Relaxed structures: P63mc PbI2(0001) [4H polytype] on R-3c Al2O3(0001)

1 cell of PbI2(0001) on 1 of Al2O3(0001), with [1-210] along [1-210]; the film is strained by +3.9% and +3.9% in the plane and −4.4% along its normal. The learned potential PET-MAD placed the film on the substrate, for up to three pairs of terminations. DFT then relaxed up to 6 Å on each side of the interface, with the rest of the substrate held and the rest of the film rigid, and the same atoms of each slab alone.

The interface (16 Al, 8 I, 24 O and 4 Pb atoms), relaxed in r2SCAN+rVV10:
52
Lattice="4.7491 0 0 -2.3745 4.1128 0 0 0 56" pbc="T T F"
Al 0.001 2.742 6.844
O 3.249 0.062 7.036
O 0.804 1.268 7.037
O 3.071 2.781 7.036
Al 2.375 1.37 7.919
Al 0 0 8.183
O 1.637 0.089 9.183
O 3.853 1.371 9.184
O 1.634 2.649 9.183
Al 0 2.741 10.058
Al 2.374 1.371 10.515
O 0.727 1.482 11.36
O -1.454 2.742 11.36
O 0.727 4.001 11.36
Al 0 0 12.198
Al 0 2.742 12.681
O 1.454 0 13.519
O -0.727 1.26 13.519
O 1.647 2.853 13.519
Al 2.374 1.371 14.357
Al 0 0 14.84
O 3.102 0.111 15.678
O 0.92 1.371 15.678
O 3.102 2.631 15.678
Al 0 2.742 16.516
Al 2.374 1.371 16.998
O -0.727 1.482 17.837
O 1.454 2.742 17.837
O -0.727 4.001 17.837
Al 0 0 18.682
Al 0 2.742 19.141
O 3.273 0 20.014
O 0.738 1.278 20.014
O -1.636 2.835 20.014
Al 2.374 1.371 21.015
Al 0 0 21.277
O 1.568 0.104 22.163
O 3.875 1.306 22.164
O 1.681 2.704 22.163
Al 0 2.742 22.365
I 0.006 2.756 25.351
Pb 0.007 0.014 27.085
I 2.383 1.384 28.858
I 0.007 2.761 32.101
Pb 2.384 1.388 33.881
I 0.012 0.019 35.655
I 0.009 2.762 38.852
Pb 0.009 0.019 40.63
I 2.385 1.389 42.403
I 0.016 2.758 45.644
Pb 2.394 1.387 47.415
I 0.017 0.015 49.2

The strained slab of P63mc PbI2(0001) [4H polytype] alone (8 I and 4 Pb atoms), relaxed in r2SCAN+rVV10:
12
Lattice="4.7491 0 0 -2.3745 4.1128 0 0 0 38.4" pbc="T T F"
I 0.001 2.763 7.25
Pb -0.002 0.025 9.036
I 2.374 1.402 10.804
I 0.014 2.768 14.052
Pb 2.391 1.396 15.832
I 0.019 0.026 17.605
I 0.016 2.769 20.803
Pb 0.016 0.027 22.58
I 2.392 1.397 24.354
I 0.023 2.765 27.595
Pb 2.4 1.395 29.366
I 0.024 0.023 31.151
